Relaxed structures: Fd-3m ZrW2(110) on Im-3m W(110)

1 cell of ZrW2(110) on 6 of W(110), with [1-10] along [1-1-1]; the film is strained by +1.7% and +1.7% in the plane and −1.2% along its normal. The learned potential PET-MAD placed the film on the substrate, for up to three pairs of terminations. DFT then relaxed up to 6 Å on each side of the interface, with the rest of the substrate held and the rest of the film rigid, and the same atoms of each slab alone.

The interface (56 W and 10 Zr atoms), relaxed in r2SCAN+rVV10:
66
Lattice="-5.4713 0 0 0 -7.7376 0 0 0 38.4" pbc="T T F"
W -4.559 -6.445 6.698
W -1.823 -6.445 6.698
W -5.47 -3.866 6.698
W -2.735 -3.866 6.698
W -3.647 -1.287 6.698
W -0.911 -1.287 6.698
W -5.47 -7.736 8.85
W -2.734 -7.736 8.85
W -3.646 -5.157 8.85
W -0.911 -5.157 8.85
W -4.558 -2.578 8.85
W -1.823 -2.578 8.85
W -4.559 -6.448 11.077
W -1.824 -6.448 11.077
W -2.736 -3.869 11.077
W 0 -3.869 11.077
W -3.647 -1.29 11.077
W -0.912 -1.29 11.077
W -3.648 -5.158 13.304
W -0.912 -5.158 13.318
W -4.564 -2.578 13.324
W -1.828 -2.577 13.302
W -5.467 -0.003 13.302
W -2.732 -0.001 13.324
W -4.55 -6.455 15.546
W -1.823 -6.459 15.53
W -2.746 -3.861 15.546
W -0.002 -3.858 15.53
W -3.648 -1.29 15.567
W -0.913 -1.29 15.575
W -3.648 -5.159 17.716
W -0.913 -5.158 17.701
W -1.835 -2.563 17.747
W -5.462 -0.017 17.747
W -2.726 -7.678 17.861
W -4.571 -2.638 17.86
W -3.65 -1.29 19.963
W -0.914 -1.289 19.966
Zr -4.989 -6.165 20.09
Zr -2.312 -4.152 20.09
W -2.293 -7.077 21.201
W -5.009 -3.24 21.2
W -3.651 -5.158 22.591
W -0.916 -5.158 22.59
Zr -2.283 -2.234 22.599
Zr -5.019 -0.345 22.599
W -2.284 -7.103 23.901
W -5.018 -3.213 23.901
Zr -5.019 -6.123 25.235
Zr -2.283 -4.193 25.235
W -3.652 -1.29 25.235
W -0.915 -1.29 25.234
W -2.283 -7.093 26.563
W -5.019 -3.224 26.564
W -3.649 -5.159 27.889
W -0.914 -5.159 27.889
Zr -2.284 -2.254 27.931
Zr -5.019 -0.329 27.931
W -2.28 -7.077 29.238
W -5.015 -3.24 29.238
Zr -5.016 -6.13 30.496
Zr -2.277 -4.193 30.496
W -3.649 -1.293 30.621
W -0.914 -1.292 30.619
W -2.278 -7.042 31.674
W -5.015 -3.273 31.677

The strained slab of Fd-3m ZrW2(110) alone (20 W and 10 Zr atoms), relaxed in r2SCAN+rVV10:
30
Lattice="-5.4713 0 0 0 -7.7376 0 0 0 25.6" pbc="T T F"
Zr -5.023 -6.174 7.007
Zr -2.287 -4.136 7.007
W -3.655 -1.286 7.001
W -0.919 -1.286 7.001
W -2.287 -7.122 8.163
W -5.023 -3.188 8.163
W -3.655 -5.155 9.485
W -0.92 -5.155 9.485
Zr -2.288 -2.231 9.498
Zr -5.023 -0.341 9.498
W -2.288 -7.085 10.839
W -5.023 -3.225 10.839
Zr -5.023 -6.12 12.149
Zr -2.288 -4.189 12.149
W -3.656 -1.286 12.149
W -0.919 -1.286 12.148
W -2.288 -7.09 13.477
W -5.023 -3.221 13.478
W -3.653 -5.156 14.803
W -0.918 -5.156 14.803
Zr -2.288 -2.251 14.846
Zr -5.023 -0.325 14.845
W -2.284 -7.074 16.152
W -5.019 -3.237 16.152
Zr -5.021 -6.126 17.41
Zr -2.281 -4.189 17.41
W -3.653 -1.29 17.535
W -0.918 -1.289 17.533
W -2.282 -7.038 18.588
W -5.019 -3.27 18.591

The interface (56 W and 10 Zr atoms), relaxed in r2SCAN+rVV10:
66
Lattice="-5.4713 0 0 0 -7.7376 0 0 0 38.4" pbc="T T F"
W -4.559 -6.445 7.027
W -1.823 -6.445 7.027
W -5.47 -3.866 7.027
W -2.735 -3.866 7.027
W -3.647 -1.287 7.027
W -0.911 -1.287 7.027
W -5.47 -7.736 9.178
W -2.734 -7.736 9.178
W -3.646 -5.157 9.178
W -0.911 -5.157 9.178
W -4.558 -2.578 9.178
W -1.823 -2.578 9.178
W -4.559 -6.448 11.406
W -1.824 -6.448 11.406
W -2.736 -3.869 11.406
W 0 -3.869 11.406
W -3.647 -1.29 11.406
W -0.912 -1.29 11.406
W -3.647 -5.158 13.645
W -0.912 -5.158 13.637
W -4.559 -2.577 13.644
W -1.821 -2.58 13.642
W -2.736 -0.003 13.644
W -0.002 0.001 13.642
W -4.563 -6.452 15.882
W -1.824 -6.457 15.868
W -5.471 -3.859 15.868
W -2.732 -3.865 15.882
W -3.647 -1.289 15.87
W -0.912 -1.29 15.9
W -3.647 -5.158 18.094
W -0.911 -5.158 18.058
W -4.522 -2.553 18.11
W -1.835 -2.553 18.127
W -5.459 -0.026 18.127
W -2.773 -0.026 18.11
W -1.814 -6.477 20.107
W -0.009 -3.839 20.108
W -0.912 -1.289 20.489
W -3.647 -1.289 20.586
Zr -4.653 -6.402 20.744
Zr -2.641 -3.914 20.745
W -2.294 -7.236 22.361
W -5 -3.078 22.361
W -0.911 -5.157 23.52
W -3.647 -5.157 23.557
Zr -2.266 -2.253 23.554
Zr -5.029 -0.324 23.554
W -2.279 -7.092 24.913
W -5.015 -3.223 24.913
Zr -5.015 -6.122 26.242
Zr -2.279 -4.192 26.242
W -3.648 -1.289 26.242
W -0.911 -1.289 26.242
W -2.277 -7.089 27.556
W -5.013 -3.227 27.556
W -3.643 -5.158 28.933
W -0.91 -5.16 28.932
Zr -2.277 -2.231 28.901
Zr -5.014 -0.352 28.901
W -2.275 -7.091 30.291
W -5.007 -3.228 30.285
Zr -5.013 -6.18 31.359
Zr -2.275 -4.138 31.356
W -3.647 -1.286 31.382
W -0.902 -1.286 31.382

The strained slab of Fd-3m ZrW2(110) alone (20 W and 10 Zr atoms), relaxed in r2SCAN+rVV10:
30
Lattice="-5.4713 0 0 0 -7.7376 0 0 0 25.6" pbc="T T F"
W -2.279 -7.067 7.013
W -5.013 -3.246 7.013
W -3.646 -1.288 8.096
W -0.91 -1.288 8.096
Zr -5.013 -6.117 8.2
Zr -2.278 -4.196 8.2
W -2.278 -7.085 9.458
W -5.013 -3.228 9.458
W -3.646 -5.157 10.823
W -0.91 -5.157 10.823
Zr -2.278 -2.25 10.782
Zr -5.014 -0.326 10.782
W -2.278 -7.091 12.122
W -5.013 -3.222 12.122
Zr -5.014 -6.122 13.451
Zr -2.278 -4.191 13.451
W -3.646 -1.288 13.451
W -0.909 -1.288 13.451
W -2.276 -7.088 14.765
W -5.011 -3.226 14.765
W -3.642 -5.157 16.142
W -0.908 -5.159 16.141
Zr -2.276 -2.23 16.11
Zr -5.013 -0.35 16.11
W -2.274 -7.09 17.5
W -5.006 -3.227 17.494
Zr -5.012 -6.179 18.569
Zr -2.274 -4.137 18.565
W -3.646 -1.285 18.591
W -0.9 -1.285 18.591

The interface (56 W and 10 Zr atoms), relaxed in r2SCAN+rVV10:
66
Lattice="-5.4713 0 0 0 -7.7376 0 0 0 38.4" pbc="T T F"
W -4.559 -6.445 6.548
W -1.823 -6.445 6.548
W -5.47 -3.866 6.548
W -2.735 -3.866 6.548
W -3.647 -1.287 6.548
W -0.911 -1.287 6.548
W -5.47 -7.736 8.698
W -2.734 -7.736 8.698
W -3.646 -5.157 8.698
W -0.911 -5.157 8.698
W -4.558 -2.578 8.698
W -1.823 -2.578 8.698
W -4.559 -6.448 10.927
W -1.824 -6.448 10.927
W -2.736 -3.869 10.927
W 0 -3.869 10.927
W -3.647 -1.29 10.927
W -0.912 -1.29 10.927
W -3.645 -5.151 13.159
W -0.913 -5.155 13.162
W -4.561 -2.578 13.162
W -1.828 -2.581 13.163
W -5.47 -0.007 13.158
W -2.739 -0.002 13.159
W -4.557 -6.435 15.362
W -1.827 -6.446 15.385
W -0.002 -3.853 15.405
W -2.726 -3.839 15.41
W -3.645 -1.297 15.434
W -0.934 -1.312 15.388
W -3.61 -5.103 17.548
W -0.063 -0.07 17.492
W -2.718 -7.713 17.642
W -0.898 -5.082 17.591
W -4.557 -2.538 17.674
W -1.835 -2.59 17.848
W -4.769 -6.517 19.368
W -3.57 -1.113 20.037
W -0.864 -1.101 20.067
Zr -4.934 -3.863 20.229
Zr -2.089 -5.893 20.253
W -2.172 -2.975 21.427
W -4.928 -6.927 21.719
Zr -4.928 -2.037 22.834
Zr -2.182 -0.146 22.845
W -3.537 -4.89 22.857
W -0.815 -4.891 22.867
W -4.924 -6.858 24.229
W -2.185 -2.987 24.178
Zr -2.185 -5.9 25.527
Zr -4.921 -3.97 25.527
W -3.552 -1.066 25.526
W -0.818 -1.066 25.527
W -4.919 -6.86 26.818
W -2.184 -2.993 26.848
W -3.537 -4.912 28.186
W -0.826 -4.913 28.187
Zr -4.92 -2.039 28.222
Zr -2.183 -0.135 28.188
W -4.917 -6.865 29.439
W -2.179 -3.016 29.625
Zr -2.18 -6.014 30.708
Zr -4.918 -4.078 30.71
W -3.527 -1.089 30.782
W -0.839 -1.092 30.785
W -4.924 -6.943 31.873

The strained slab of Fd-3m ZrW2(110) alone (20 W and 10 Zr atoms), relaxed in r2SCAN+rVV10:
30
Lattice="-5.4713 0 0 0 -7.7376 0 0 0 25.92" pbc="T T F"
W -4.938 -6.944 6.567
Zr -4.937 -4.044 7.74
W -3.554 -1.098 7.686
W -0.849 -1.098 7.685
Zr -2.202 -6.026 7.758
W -2.202 -2.951 8.934
W -4.938 -6.902 9.03
W -3.565 -4.934 10.308
W -0.838 -4.934 10.308
Zr -4.937 -2.037 10.29
Zr -2.202 -0.124 10.32
W -2.201 -2.999 11.63
W -4.937 -6.874 11.655
Zr -2.202 -5.902 12.963
Zr -4.937 -3.971 12.963
W -3.569 -1.068 12.962
W -0.834 -1.068 12.963
W -4.936 -6.861 14.254
W -2.2 -2.994 14.284
W -3.554 -4.914 15.622
W -0.842 -4.914 15.623
Zr -2.2 -0.137 15.624
Zr -4.936 -2.04 15.658
W -4.933 -6.867 16.875
W -2.196 -3.018 17.061
Zr -2.196 -6.015 18.145
Zr -4.934 -4.08 18.146
W -3.543 -1.09 18.218
W -0.855 -1.093 18.222
W -4.94 -6.944 19.309
